Relaxed structures from a DFT study of an adlayer of Me-amd on Si-terminated IrSi(011) (axes b < a < c)

They can include metastable forms and reference structures, such as a clean host or a free molecule. Learned potentials proposed many of the starting structures, and made any amorphous part.

A slab (C4H9Ir48N2Si48), relaxed in rev-vdW-DF2 with the first 48 atoms held:
111
Lattice="13.176 0 0 -5.5698 11.9409 0 0 0 27.5" pbc="T T F"
Si 6.923 2.416 6
Si -0.296 2.818 6
Si 2.237 5.401 6
Si 8.194 5.803 6
Si -2.449 8.386 6
Si 3.507 8.788 6
Si 6.04 11.371 6
Si -1.179 11.774 6
Ir 0.398 0.6 6.788
Ir 4.62 2.107 6.788
Ir 8.888 3.585 6.788
Ir -0.066 5.092 6.788
Ir 4.201 6.571 6.788
Ir 8.423 8.078 6.788
Ir -0.485 9.556 6.788
Ir 3.737 11.063 6.788
Ir 6.696 0.194 7.05
Ir 10.963 1.672 7.05
Ir 2.009 3.179 7.05
Ir 6.277 4.657 7.05
Ir -2.677 6.164 7.05
Ir 1.59 7.643 7.05
Ir 5.812 9.15 7.05
Ir -3.096 10.628 7.05
Si 2.703 0.961 7.837
Si 8.66 1.364 7.837
Si 11.193 3.947 7.837
Si 3.973 4.349 7.837
Si 6.506 6.932 7.837
Si -0.713 7.334 7.837
Si 1.82 9.917 7.837
Si 7.777 10.319 7.837
Si 12.434 0.724 8.916
Si 5.215 1.126 8.916
Si 7.747 3.709 8.916
Si 0.528 4.111 8.916
Si 3.061 6.694 8.916
Si 9.018 7.096 8.916
Si -1.625 9.68 8.916
Si 4.331 10.082 8.916
Ir 10.131 0.415 9.704
Ir 1.222 1.894 9.704
Ir 5.444 3.401 9.704
Ir 9.712 4.879 9.704
Ir 0.758 6.386 9.704
Ir 5.025 7.864 9.704
Ir -3.929 9.371 9.704
Ir 0.339 10.849 9.704
Ir 7.525 1.51 9.909
Ir -1.374 2.973 9.917
Ir 2.843 4.493 9.92
Ir 7.101 5.929 9.901
Ir -1.848 7.482 9.905
Ir 2.422 8.943 9.916
Ir 6.639 10.479 9.857
Ir -2.268 11.928 9.923
Si 7.319 8.246 10.611
Si -1.16 5.256 10.729
Si 0.126 8.623 10.748
Si 2.623 11.232 10.723
Si 3.505 2.276 10.754
Si 9.515 2.635 10.75
Si 4.811 5.633 10.788
Si -4.55 11.584 10.773
Si 0.116 2.13 11.896
Si 6.127 2.516 11.895
Si 8.588 5.059 11.861
Si 1.494 5.489 11.902
Si 3.904 8.089 11.915
Si -3.271 8.499 11.92
Si -0.827 11.099 11.898
Si 5.24 11.478 11.858
Ir 5.956 9.241 12.341
Ir -2.542 6.247 12.527
Ir 6.829 0.284 12.563
Ir 10.987 1.847 12.621
Ir 2.161 3.276 12.623
Ir 6.282 4.845 12.623
Ir 7.974 7.255 12.598
Ir 1.598 7.829 12.605
Ir -3.127 10.773 12.67
Ir 4.186 1.351 12.81
Ir 8.374 2.868 12.815
Ir -0.486 4.334 12.793
Ir -1.02 8.848 12.811
Ir 3.302 10.3 12.777
Ir 7.461 11.801 12.813
Ir 3.733 5.924 12.872
Si 9.091 0.628 13.41
Si 1.839 1.034 13.428
Si 4.415 3.639 13.439
Si 10.361 4.044 13.408
Si -0.288 6.61 13.39
Si 0.964 10.022 13.403
Si 8.028 9.482 13.547
Si 5.779 7.149 13.564
N 5.96 7.578 15.357
N 7.797 9.142 15.35
H -3.539 10.116 15.532
H 4.472 6.125 15.579
C 6.821 8.432 15.96
C 4.977 6.875 16.204
C -4.371 9.823 16.189
H 4.203 7.56 16.585
H -4.767 10.739 16.654
H 5.458 6.353 17.043
H -3.975 9.15 16.962
C 6.672 8.602 17.452
H 5.614 8.614 17.735
H 7.125 9.532 17.8
H 7.148 7.767 17.992

A slab (C4H9Ir48N2Si48), relaxed in rev-vdW-DF2 with the first 48 atoms held:
111
Lattice="13.176 0 0 -5.5698 11.9409 0 0 0 27.5" pbc="T T F"
Si 6.923 2.416 6
Si -0.296 2.818 6
Si 2.237 5.401 6
Si 8.194 5.803 6
Si -2.449 8.386 6
Si 3.507 8.788 6
Si 6.04 11.371 6
Si -1.179 11.774 6
Ir 0.398 0.6 6.788
Ir 4.62 2.107 6.788
Ir 8.888 3.585 6.788
Ir -0.066 5.092 6.788
Ir 4.201 6.571 6.788
Ir 8.423 8.078 6.788
Ir -0.485 9.556 6.788
Ir 3.737 11.063 6.788
Ir 6.696 0.194 7.05
Ir 10.963 1.672 7.05
Ir 2.009 3.179 7.05
Ir 6.277 4.657 7.05
Ir -2.677 6.164 7.05
Ir 1.59 7.643 7.05
Ir 5.812 9.15 7.05
Ir -3.096 10.628 7.05
Si 2.703 0.961 7.837
Si 8.66 1.364 7.837
Si 11.193 3.947 7.837
Si 3.973 4.349 7.837
Si 6.506 6.932 7.837
Si -0.713 7.334 7.837
Si 1.82 9.917 7.837
Si 7.777 10.319 7.837
Si 12.434 0.724 8.916
Si 5.215 1.126 8.916
Si 7.747 3.709 8.916
Si 0.528 4.111 8.916
Si 3.061 6.694 8.916
Si 9.018 7.096 8.916
Si -1.625 9.68 8.916
Si 4.331 10.082 8.916
Ir 10.131 0.415 9.704
Ir 1.222 1.894 9.704
Ir 5.444 3.401 9.704
Ir 9.712 4.879 9.704
Ir 0.758 6.386 9.704
Ir 5.025 7.864 9.704
Ir -3.929 9.371 9.704
Ir 0.339 10.849 9.704
Ir 7.499 1.479 9.901
Ir -1.358 2.983 9.857
Ir 2.834 4.49 9.917
Ir 7.12 5.966 9.905
Ir -1.849 7.465 9.923
Ir 2.428 8.954 9.921
Ir 6.639 10.453 9.916
Ir -2.254 11.936 9.909
Si 9.508 2.655 10.61
Si 4.812 5.649 10.729
Si 7.32 8.237 10.748
Si -4.547 11.603 10.723
Si 3.494 2.274 10.751
Si -1.196 5.251 10.773
Si 0.14 8.616 10.754
Si 2.63 11.22 10.788
Si 0.139 2.139 11.858
Si 6.081 2.459 11.861
Si 8.643 5.107 11.918
Si 1.439 5.485 11.897
Si 3.902 8.153 11.903
Si -3.21 8.422 11.897
Si -0.753 11.095 11.894
Si 5.239 11.436 11.915
Ir 10.985 1.843 12.343
Ir 6.293 4.816 12.527
Ir 6.863 0.279 12.622
Ir 8.33 2.83 12.593
Ir 2.157 3.276 12.622
Ir 1.614 7.822 12.625
Ir 5.977 9.236 12.605
Ir -3.071 10.787 12.563
Ir -2.534 6.199 12.667
Ir 4.186 1.339 12.815
Ir -0.508 4.288 12.815
Ir 3.691 5.87 12.794
Ir 8.008 7.294 12.812
Ir -0.987 8.843 12.81
Ir 7.497 11.826 12.777
Ir 3.349 10.367 12.874
Si 1.854 1.042 13.411
Si 4.412 3.637 13.408
Si -0.283 6.583 13.428
Si 5.67 7.012 13.391
Si 8.233 9.588 13.404
Si 0.989 10.018 13.439
Si 10.325 3.824 13.544
Si 9.162 0.799 13.565
N 10.093 3.481 15.348
N 9.458 1.154 15.36
H 10.205 5.563 15.512
H 3.227 11.123 15.578
C 9.85 2.302 15.963
C 10.268 4.69 16.179
C 3.66 11.911 16.211
H 4.602 11.519 16.624
H -1.922 4.717 16.669
H 9.472 4.777 16.931
H 8.524 0.182 17.027
C 10.025 2.254 17.46
H 10.485 1.308 17.765
H 10.655 3.068 17.823
H 9.049 2.324 17.97

A slab (C4H9Ir48N2Si48), relaxed in rev-vdW-DF2 with the first 48 atoms held:
111
Lattice="13.176 0 0 -5.5698 11.9409 0 0 0 27.5" pbc="T T F"
Si 6.923 2.416 6
Si -0.296 2.818 6
Si 2.237 5.401 6
Si 8.194 5.803 6
Si -2.449 8.386 6
Si 3.507 8.788 6
Si 6.04 11.371 6
Si -1.179 11.774 6
Ir 0.398 0.6 6.788
Ir 4.62 2.107 6.788
Ir 8.888 3.585 6.788
Ir -0.066 5.092 6.788
Ir 4.201 6.571 6.788
Ir 8.423 8.078 6.788
Ir -0.485 9.556 6.788
Ir 3.737 11.063 6.788
Ir 6.696 0.194 7.05
Ir 10.963 1.672 7.05
Ir 2.009 3.179 7.05
Ir 6.277 4.657 7.05
Ir -2.677 6.164 7.05
Ir 1.59 7.643 7.05
Ir 5.812 9.15 7.05
Ir -3.096 10.628 7.05
Si 2.703 0.961 7.837
Si 8.66 1.364 7.837
Si 11.193 3.947 7.837
Si 3.973 4.349 7.837
Si 6.506 6.932 7.837
Si -0.713 7.334 7.837
Si 1.82 9.917 7.837
Si 7.777 10.319 7.837
Si 12.434 0.724 8.916
Si 5.215 1.126 8.916
Si 7.747 3.709 8.916
Si 0.528 4.111 8.916
Si 3.061 6.694 8.916
Si 9.018 7.096 8.916
Si -1.625 9.68 8.916
Si 4.331 10.082 8.916
Ir 10.131 0.415 9.704
Ir 1.222 1.894 9.704
Ir 5.444 3.401 9.704
Ir 9.712 4.879 9.704
Ir 0.758 6.386 9.704
Ir 5.025 7.864 9.704
Ir -3.929 9.371 9.704
Ir 0.339 10.849 9.704
Ir 7.522 1.504 9.912
Ir -1.373 2.98 9.908
Ir 2.84 4.488 9.915
Ir 7.113 5.959 9.91
Ir -1.852 7.475 9.906
Ir 2.427 8.948 9.91
Ir 6.635 10.445 9.909
Ir -2.256 11.935 9.894
Si 3.512 2.27 10.747
Si 9.502 2.659 10.729
Si -1.173 5.263 10.742
Si 4.819 5.641 10.745
Si 0.129 8.624 10.734
Si 2.623 11.23 10.743
Si -4.558 11.601 10.711
Si 7.341 8.221 10.799
Si 0.118 2.146 11.884
Si 6.138 2.511 11.88
Si 8.587 5.167 11.887
Si 1.459 5.487 11.881
Si 3.916 8.125 11.876
Si -3.294 8.467 11.909
Si -0.771 11.106 11.874
Si 5.248 11.438 11.871
Ir -3.083 10.815 12.511
Ir 6.845 0.295 12.601
Ir 10.981 1.844 12.559
Ir 2.165 3.273 12.606
Ir 6.29 4.848 12.594
Ir -2.509 6.258 12.581
Ir 1.604 7.83 12.58
Ir 5.971 9.245 12.595
Ir 4.206 1.355 12.812
Ir 8.378 2.892 12.791
Ir -0.474 4.332 12.804
Ir 3.685 5.874 12.808
Ir -1.018 8.856 12.784
Ir 3.309 10.307 12.804
Ir 7.481 11.813 12.768
Ir 8.016 7.345 12.963
Si 9.102 0.651 13.406
Si 1.864 1.034 13.385
Si 4.416 3.635 13.42
Si 10.37 4.036 13.372
Si -0.267 6.626 13.41
Si 5.645 7.054 13.417
Si 0.964 10.015 13.407
Si 8.207 9.646 13.597
H 8.012 5.035 14.99
N 8.335 7.095 15.119
N 8.44 9.408 15.362
C 8.322 5.772 15.74
H -4.931 11.464 15.655
C 8.501 8.151 15.888
H 9.322 5.485 16.109
C -4.66 10.576 16.242
H 7.605 5.72 16.577
H -3.644 10.729 16.64
H 7.802 10.499 17.075
C 8.747 8.014 17.367
H 9.221 7.057 17.605
H -3.785 8.819 17.738
H 7.796 8.065 17.922

A slab (C4H9Ir48N2Si48), relaxed in rev-vdW-DF2 with the first 48 atoms held:
111
Lattice="13.176 0 0 -5.5698 11.9409 0 0 0 27.5" pbc="T T F"
Si 6.923 2.416 6
Si -0.296 2.818 6
Si 2.237 5.401 6
Si 8.194 5.803 6
Si -2.449 8.386 6
Si 3.507 8.788 6
Si 6.04 11.371 6
Si -1.179 11.774 6
Ir 0.398 0.6 6.788
Ir 4.62 2.107 6.788
Ir 8.888 3.585 6.788
Ir -0.066 5.092 6.788
Ir 4.201 6.571 6.788
Ir 8.423 8.078 6.788
Ir -0.485 9.556 6.788
Ir 3.737 11.063 6.788
Ir 6.696 0.194 7.05
Ir 10.963 1.672 7.05
Ir 2.009 3.179 7.05
Ir 6.277 4.657 7.05
Ir -2.677 6.164 7.05
Ir 1.59 7.643 7.05
Ir 5.812 9.15 7.05
Ir -3.096 10.628 7.05
Si 2.703 0.961 7.837
Si 8.66 1.364 7.837
Si 11.193 3.947 7.837
Si 3.973 4.349 7.837
Si 6.506 6.932 7.837
Si -0.713 7.334 7.837
Si 1.82 9.917 7.837
Si 7.777 10.319 7.837
Si 12.434 0.724 8.916
Si 5.215 1.126 8.916
Si 7.747 3.709 8.916
Si 0.528 4.111 8.916
Si 3.061 6.694 8.916
Si 9.018 7.096 8.916
Si -1.625 9.68 8.916
Si 4.331 10.082 8.916
Ir 10.131 0.415 9.704
Ir 1.222 1.894 9.704
Ir 5.444 3.401 9.704
Ir 9.712 4.879 9.704
Ir 0.758 6.386 9.704
Ir 5.025 7.864 9.704
Ir -3.929 9.371 9.704
Ir 0.339 10.849 9.704
Ir 7.519 1.502 9.905
Ir -1.377 2.975 9.91
Ir 2.824 4.475 9.894
Ir 7.117 5.96 9.944
Ir -1.853 7.473 9.909
Ir 2.429 8.944 9.905
Ir 6.636 10.46 9.905
Ir -2.262 11.929 9.911
Si 3.514 2.271 10.736
Si 9.502 2.646 10.729
Si -1.179 5.257 10.736
Si 4.823 5.634 10.709
Si 7.292 8.264 10.724
Si 0.128 8.623 10.735
Si 2.631 11.224 10.732
Si -4.555 11.604 10.746
Si 0.1 2.122 11.882
Si 6.101 2.515 11.91
Si 8.594 5.109 11.865
Si 1.433 5.466 11.866
Si 3.929 8.086 11.9
Si -3.237 8.466 11.882
Si -0.789 11.089 11.879
Si 5.256 11.436 11.882
Ir 6.842 0.281 12.565
Ir 10.972 1.835 12.582
Ir 2.157 3.247 12.559
Ir 6.297 4.833 12.638
Ir -2.527 6.247 12.582
Ir 1.599 7.815 12.558
Ir 5.954 9.22 12.602
Ir -3.09 10.796 12.598
Ir 3.655 5.838 12.682
Ir 7.989 7.3 12.726
Ir 4.19 1.337 12.779
Ir 8.373 2.866 12.783
Ir -0.488 4.322 12.795
Ir -1.003 8.848 12.802
Ir 3.309 10.285 12.794
Ir 7.487 11.828 12.802
Si 9.094 0.623 13.404
Si 1.859 1.051 13.422
Si 10.357 4.027 13.385
Si -0.275 6.609 13.405
Si 8.197 9.567 13.416
Si 0.975 10.01 13.401
Si 4.36 3.632 13.562
Si 5.653 7.018 13.553
C 6.099 4.895 14.863
N 4.956 4.005 15.138
N 5.811 6.33 15.13
H 8.194 5.116 15.329
H 7.609 3.423 15.403
C 7.351 4.473 15.615
H 3.844 2.748 16.363
C 4.806 3.279 16.388
C 5.302 6.744 16.422
H 5.192 7.838 16.425
H 5.601 2.526 16.537
H 4.312 6.299 16.633
H 7.201 4.572 16.705
H 5.993 6.47 17.238
H 4.8 3.955 17.258

A slab (C4H9Ir48N2Si48), relaxed in rev-vdW-DF2 with the first 48 atoms held:
111
Lattice="13.176 0 0 -5.5698 11.9409 0 0 0 27.5" pbc="T T F"
Si 6.923 2.416 6
Si -0.296 2.818 6
Si 2.237 5.401 6
Si 8.194 5.803 6
Si -2.449 8.386 6
Si 3.507 8.788 6
Si 6.04 11.371 6
Si -1.179 11.774 6
Ir 0.398 0.6 6.788
Ir 4.62 2.107 6.788
Ir 8.888 3.585 6.788
Ir -0.066 5.092 6.788
Ir 4.201 6.571 6.788
Ir 8.423 8.078 6.788
Ir -0.485 9.556 6.788
Ir 3.737 11.063 6.788
Ir 6.696 0.194 7.05
Ir 10.963 1.672 7.05
Ir 2.009 3.179 7.05
Ir 6.277 4.657 7.05
Ir -2.677 6.164 7.05
Ir 1.59 7.643 7.05
Ir 5.812 9.15 7.05
Ir -3.096 10.628 7.05
Si 2.703 0.961 7.837
Si 8.66 1.364 7.837
Si 11.193 3.947 7.837
Si 3.973 4.349 7.837
Si 6.506 6.932 7.837
Si -0.713 7.334 7.837
Si 1.82 9.917 7.837
Si 7.777 10.319 7.837
Si 12.434 0.724 8.916
Si 5.215 1.126 8.916
Si 7.747 3.709 8.916
Si 0.528 4.111 8.916
Si 3.061 6.694 8.916
Si 9.018 7.096 8.916
Si -1.625 9.68 8.916
Si 4.331 10.082 8.916
Ir 10.131 0.415 9.704
Ir 1.222 1.894 9.704
Ir 5.444 3.401 9.704
Ir 9.712 4.879 9.704
Ir 0.758 6.386 9.704
Ir 5.025 7.864 9.704
Ir -3.929 9.371 9.704
Ir 0.339 10.849 9.704
Ir 7.521 1.511 9.91
Ir -1.379 2.97 9.904
Ir 2.836 4.503 9.909
Ir 7.112 5.963 9.915
Ir -1.842 7.481 9.908
Ir 6.643 10.463 9.91
Ir -2.26 11.934 9.914
Ir 2.419 8.941 10.015
Si 3.51 2.282 10.739
Si -1.173 5.266 10.718
Si 4.821 5.639 10.743
Si 7.319 8.249 10.741
Si 2.613 11.266 10.73
Si -4.554 11.607 10.75
Si 9.505 2.653 10.753
Si 0.139 8.608 10.781
Si 0.117 2.15 11.877
Si 6.145 2.529 11.882
Si 8.598 5.142 11.885
Si 1.432 5.572 11.914
Si 3.912 8.132 11.883
Si -3.22 8.494 11.874
Si -0.77 11.131 11.869
Si 5.266 11.474 11.882
Ir 6.846 0.331 12.602
Ir 10.99 1.867 12.603
Ir 2.16 3.309 12.573
Ir 6.303 4.851 12.606
Ir -2.519 6.272 12.553
Ir 5.975 9.262 12.587
Ir -3.062 10.826 12.6
Ir -0.487 4.343 12.741
Ir 4.196 1.375 12.807
Ir 8.384 2.905 12.819
Ir 3.706 5.879 12.806
Ir 8.018 7.34 12.806
Ir -0.986 8.866 12.809
Ir 3.304 10.334 12.763
Ir 7.502 11.857 12.818
Ir 1.669 7.82 12.898
Si 9.109 0.661 13.41
Si 1.87 1.089 13.41
Si 4.416 3.644 13.417
Si 10.371 4.066 13.4
Si 5.694 7.041 13.391
Si 8.231 9.621 13.414
Si 0.938 10.095 13.422
Si -0.337 6.623 13.557
H 3.728 8.772 14.847
N 1.989 7.604 15
N -0.053 6.561 15.332
C 3.184 8.199 15.606
H -2.001 5.902 15.653
C 1.12 7.028 15.814
H 3.867 7.427 16
C -1.068 5.999 16.223
H 2.915 8.892 16.421
H -0.786 4.999 16.592
H -1.264 6.666 17.075
C 1.417 6.893 17.283
H 2.481 6.7 17.453
H 0.844 6.075 17.73
H 1.159 7.822 17.818

A slab (C8H18Ir48N4Si48), relaxed in rev-vdW-DF2 with the first 48 atoms held:
126
Lattice="13.176 0 0 -5.5698 11.9409 0 0 0 27.5" pbc="T T F"
Si 6.923 2.416 6
Si -0.296 2.818 6
Si 2.237 5.401 6
Si 8.194 5.803 6
Si -2.449 8.386 6
Si 3.507 8.788 6
Si 6.04 11.371 6
Si -1.179 11.774 6
Ir 0.398 0.6 6.788
Ir 4.62 2.107 6.788
Ir 8.888 3.585 6.788
Ir -0.066 5.092 6.788
Ir 4.201 6.571 6.788
Ir 8.423 8.078 6.788
Ir -0.485 9.556 6.788
Ir 3.737 11.063 6.788
Ir 6.696 0.194 7.05
Ir 10.963 1.672 7.05
Ir 2.009 3.179 7.05
Ir 6.277 4.657 7.05
Ir -2.677 6.164 7.05
Ir 1.59 7.643 7.05
Ir 5.812 9.15 7.05
Ir -3.096 10.628 7.05
Si 2.703 0.961 7.837
Si 8.66 1.364 7.837
Si 11.193 3.947 7.837
Si 3.973 4.349 7.837
Si 6.506 6.932 7.837
Si -0.713 7.334 7.837
Si 1.82 9.917 7.837
Si 7.777 10.319 7.837
Si 12.434 0.724 8.916
Si 5.215 1.126 8.916
Si 7.747 3.709 8.916
Si 0.528 4.111 8.916
Si 3.061 6.694 8.916
Si 9.018 7.096 8.916
Si -1.625 9.68 8.916
Si 4.331 10.082 8.916
Ir 10.131 0.415 9.704
Ir 1.222 1.894 9.704
Ir 5.444 3.401 9.704
Ir 9.712 4.879 9.704
Ir 0.758 6.386 9.704
Ir 5.025 7.864 9.704
Ir -3.929 9.371 9.704
Ir 0.339 10.849 9.704
Ir 7.529 1.513 9.918
Ir 11.79 2.942 9.905
Ir 2.844 4.5 9.916
Ir 7.097 5.923 9.9
Ir -1.852 7.496 9.855
Ir 2.416 8.94 9.927
Ir 6.638 10.482 9.86
Ir -2.265 11.925 9.926
Si -1.166 5.26 10.608
Si 7.308 8.25 10.595
Si 3.518 2.273 10.737
Si 2.615 11.235 10.733
Si 9.51 2.628 10.786
Si 4.807 5.635 10.783
Si 0.129 8.599 10.77
Si -4.542 11.569 10.772
Si 0.096 2.049 11.879
Si 6.155 2.502 11.912
Si 8.583 5.029 11.893
Si 1.443 5.498 11.936
Si 3.855 8.078 11.93
Si -3.294 8.504 11.897
Si -0.824 11.072 11.911
Si 5.219 11.476 11.873
Ir -2.559 6.24 12.32
Ir 5.929 9.225 12.337
Ir 6.822 0.273 12.595
Ir 10.967 1.84 12.648
Ir 2.136 3.251 12.557
Ir -0.52 4.259 12.593
Ir 6.268 4.834 12.623
Ir 7.958 7.238 12.568
Ir 1.545 7.778 12.668
Ir -3.126 10.756 12.68
Ir 4.178 1.337 12.796
Ir -1.057 8.796 12.811
Ir 3.28 10.286 12.779
Ir 7.452 11.77 12.812
Ir 8.406 2.898 12.865
Ir 3.703 5.9 12.864
Si 9.087 0.619 13.44
Si 1.838 1.017 13.423
Si 4.393 3.619 13.412
Si 0.932 9.98 13.414
Si 10.459 4.142 13.543
Si -0.471 6.485 13.519
Si 5.762 7.13 13.546
Si 8.017 9.452 13.53
N 10.587 4.631 15.334
N -0.739 6.174 15.334
N 7.829 9.066 15.338
N 5.959 7.549 15.351
H 9.063 3.217 15.55
H 1.105 7.132 15.53
H -3.472 9.977 15.486
H 4.397 6.177 15.559
C -1.738 5.494 15.936
C 6.85 8.369 15.955
C 9.558 3.982 16.166
C 0.255 6.865 16.177
C 4.948 6.887 16.194
C -4.293 9.69 16.161
H 8.779 4.696 16.481
H 4.215 7.608 16.593
H -0.138 7.802 16.605
H -4.641 10.605 16.666
H -3.895 8.983 16.905
H 9.99 3.49 17.049
H 0.623 6.212 16.98
H 5.404 6.326 17.023
C -1.938 5.721 17.416
C 6.729 8.514 17.453
H 10.169 5.778 17.653
H 5.676 8.606 17.744
H -1.467 6.648 17.751
H 7.259 9.394 17.822
H -1.518 4.891 18.007
H 7.133 7.627 17.971

A slab (C8H18Ir48N4Si48), relaxed in rev-vdW-DF2 with the first 48 atoms held:
126
Lattice="13.176 0 0 -5.5698 11.9409 0 0 0 27.5" pbc="T T F"
Si 6.923 2.416 6
Si -0.296 2.818 6
Si 2.237 5.401 6
Si 8.194 5.803 6
Si -2.449 8.386 6
Si 3.507 8.788 6
Si 6.04 11.371 6
Si -1.179 11.774 6
Ir 0.398 0.6 6.788
Ir 4.62 2.107 6.788
Ir 8.888 3.585 6.788
Ir -0.066 5.092 6.788
Ir 4.201 6.571 6.788
Ir 8.423 8.078 6.788
Ir -0.485 9.556 6.788
Ir 3.737 11.063 6.788
Ir 6.696 0.194 7.05
Ir 10.963 1.672 7.05
Ir 2.009 3.179 7.05
Ir 6.277 4.657 7.05
Ir -2.677 6.164 7.05
Ir 1.59 7.643 7.05
Ir 5.812 9.15 7.05
Ir -3.096 10.628 7.05
Si 2.703 0.961 7.837
Si 8.66 1.364 7.837
Si 11.193 3.947 7.837
Si 3.973 4.349 7.837
Si 6.506 6.932 7.837
Si -0.713 7.334 7.837
Si 1.82 9.917 7.837
Si 7.777 10.319 7.837
Si 12.434 0.724 8.916
Si 5.215 1.126 8.916
Si 7.747 3.709 8.916
Si 0.528 4.111 8.916
Si 3.061 6.694 8.916
Si 9.018 7.096 8.916
Si -1.625 9.68 8.916
Si 4.331 10.082 8.916
Ir 10.131 0.415 9.704
Ir 1.222 1.894 9.704
Ir 5.444 3.401 9.704
Ir 9.712 4.879 9.704
Ir 0.758 6.386 9.704
Ir 5.025 7.864 9.704
Ir -3.929 9.371 9.704
Ir 0.339 10.849 9.704
Ir 7.529 1.513 9.918
Ir 11.79 2.942 9.905
Ir 2.844 4.5 9.916
Ir 7.097 5.924 9.901
Ir -1.852 7.497 9.855
Ir 2.416 8.94 9.927
Ir 6.638 10.482 9.86
Ir -2.265 11.926 9.926
Si -1.166 5.26 10.609
Si 7.309 8.25 10.596
Si 3.518 2.273 10.737
Si 2.615 11.235 10.733
Si 9.51 2.628 10.787
Si 4.807 5.636 10.784
Si 0.129 8.599 10.77
Si -4.542 11.569 10.772
Si 0.096 2.05 11.879
Si 6.155 2.503 11.912
Si 8.583 5.03 11.893
Si 1.444 5.498 11.936
Si 3.854 8.078 11.93
Si -3.295 8.505 11.898
Si -0.824 11.073 11.911
Si 5.219 11.476 11.873
Ir -2.559 6.241 12.319
Ir 5.928 9.225 12.336
Ir 6.822 0.274 12.595
Ir 10.966 1.841 12.648
Ir 2.136 3.252 12.557
Ir -0.521 4.26 12.594
Ir 6.268 4.836 12.623
Ir 7.957 7.24 12.571
Ir 1.545 7.778 12.669
Ir -3.127 10.757 12.681
Ir 4.178 1.338 12.796
Ir -1.057 8.797 12.811
Ir 3.28 10.287 12.779
Ir 7.452 11.771 12.81
Ir 8.406 2.899 12.865
Ir 3.703 5.901 12.865
Si 9.087 0.62 13.44
Si 1.837 1.018 13.422
Si 4.393 3.62 13.412
Si 0.931 9.981 13.414
Si 10.458 4.143 13.543
Si -0.471 6.486 13.52
Si 5.761 7.132 13.548
Si 8.015 9.453 13.531
N 10.584 4.633 15.334
N -0.745 6.182 15.334
N 7.81 9.09 15.341
N 5.959 7.548 15.353
H 1.094 7.146 15.536
H -3.513 10.041 15.505
H 9.072 3.207 15.554
H 4.444 6.127 15.569
C -1.747 5.503 15.935
C 6.832 8.389 15.955
C 9.556 3.982 16.165
C 0.241 6.882 16.179
C 4.965 6.863 16.198
C -4.341 9.752 16.171
H 8.769 4.692 16.47
H 4.206 7.563 16.583
H -0.158 7.822 16.596
H -4.718 10.672 16.647
H -3.945 9.071 16.939
H 0.604 6.236 16.991
H 5.435 6.329 17.037
H 9.989 3.502 17.055
C -1.959 5.742 17.411
C 6.69 8.557 17.45
H 10.146 5.794 17.64
H -1.496 6.675 17.74
H 5.632 8.606 17.731
H 7.175 9.469 17.803
H -1.536 4.921 18.013
H 7.132 7.703 17.99
